Relaxed crystal structures

Sc6Zr2C7 (Fm-3m), relaxed in r2SCAN:
{"group": "Fm-3m", "cell": {"a": 9.412}, "sites": [["Sc", "24e", 0.235, 0, 0], ["Zr", "8c", 0.25, 0.25, 0.25], ["C", "24d", 0, 0.25, 0.25], ["C", "4a", 0, 0, 0]]}

Sc6Nb2C7 (Fm-3m), relaxed in r2SCANh:
{"group": "Fm-3m", "cell": {"a": 9.171}, "sites": [["Sc", "24e", 0.2395, 0, 0], ["Nb", "8c", 0.25, 0.25, 0.25], ["C", "24d", 0, 0.25, 0.25], ["C", "4a", 0, 0, 0]]}

Sc4Zr2C5 (C2/m), relaxed in r2SCAN:
{"group": "C2/m", "cell": {"a": 5.802, "b": 10.176, "c": 5.776, "beta": 110.08}, "sites": [["Sc", "8j", 0.2651, 0.3152, 0.2585], ["Zr", "4i", 0.226, 0, 0.2758], ["C", "4g", 0, 0.1637, 0], ["C", "2c", 0, 0, 0.5], ["C", "4h", 0, 0.3417, 0.5]]}

Pa2Sc6C7 (Fm-3m), relaxed in r2SCAN:
{"group": "Fm-3m", "cell": {"a": 9.668}, "sites": [["Sc", "24e", 0.2351, 0, 0], ["Pa", "8c", 0.25, 0.25, 0.25], ["C", "24d", 0, 0.25, 0.25], ["C", "4a", 0, 0, 0]]}

PaSc5C5 (Cm), relaxed in r2SCAN:
{"group": "Cm", "cell": {"a": 5.832, "b": 10.348, "c": 5.789, "beta": 108.3}, "sites": [["Pa", "2a", 0.235, 0, 0.265], ["Sc", "2a", 0.7638, 0, 0.7342], ["Sc", "4b", 0.2621, 0.3175, 0.2743], ["Sc", "4b", 0.7224, 0.3131, 0.7516], ["C", "4b", -0.0038, 0.1682, 0.0142], ["C", "2a", 0.0003, 0, 0.5035], ["C", "4b", -0.0047, 0.3399, 0.5116]]}

Sc6WC6 (R-3), relaxed in r2SCAN:
{"group": "R-3", "cell": {"a": 8.663, "c": 7.957}, "sites": [["W", "3a", 0, 0, 0], ["Sc", "18f", 0.9542, 0.2074, 0.3222], ["C", "18f", 0.951, 0.1772, 0.8375]]}

USc6C6 (R-3), relaxed in r2SCAN:
{"group": "R-3", "cell": {"a": 8.973, "c": 8.219}, "sites": [["U", "3a", 0, 0, 0], ["Sc", "18f", 0.959, 0.2147, 0.3213], ["C", "18f", 0.9464, 0.181, 0.8347]]}

Pa2Sc6C7 (C2/m), relaxed in r2SCAN:
{"group": "C2/m", "cell": {"a": 11.875, "b": 6.811, "c": 5.972, "beta": 109.74}, "sites": [["Pa", "4i", 0.3727, 0, 0.2389], ["Sc", "8j", 0.1328, 0.2615, 0.2674], ["Sc", "4i", 0.8712, 0, 0.2794], ["C", "4i", 0.2478, 0, 0.4908], ["C", "2b", 0, 0.5, 0], ["C", "4h", 0, 0.2498, 0.5], ["C", "4e", 0.25, 0.25, 0]]}

USc6C6 (R-3), relaxed in r2SCANh:
{"group": "R-3", "cell": {"a": 8.969, "c": 8.199}, "sites": [["U", "3a", 0, 0, 0], ["Sc", "18f", 0.9591, 0.2152, 0.3211], ["C", "18f", 0.9463, 0.1805, 0.8348]]}

USc6C6 (R-3), relaxed in r2SCAN:
{"group": "R-3", "cell": {"a": 10.299, "c": 5.879}, "sites": [["U", "3a", 0, 0, 0], ["Sc", "18f", 0.0385, 0.4685, 0.2637], ["C", "18f", 0.0216, 0.2043, 0.2169]]}

USc6C6 (P1), relaxed in r2SCAN:
{"group": "P1", "cell": {"a": 5.839, "b": 5.813, "c": 5.765, "alpha": 99, "beta": 100.06, "gamma": 98.93}, "sites": [["Sc", "1a", 0, 0, 0], ["U", "1a", 0.2948, 0.5741, 0.1401], ["Sc", "1a", 0.1113, 0.2767, 0.5781], ["Sc", "1a", 0.5828, 0.1178, 0.2808], ["Sc", "1a", 0.7347, 0.43, 0.8885], ["Sc", "1a", 0.8958, 0.7354, 0.4379], ["Sc", "1a", 0.4362, 0.9034, 0.7315], ["C", "1a", 0.7832, 0.0715, 0.6429], ["C", "1a", 0.6325, 0.7788, 0.0733], ["C", "1a", 0.087, 0.6444, 0.8029], ["C", "1a", 0.2303, 0.9188, 0.3528], ["C", "1a", 0.3637, 0.2419, 0.9371], ["C", "1a", 0.9509, 0.3764, 0.2259]]}
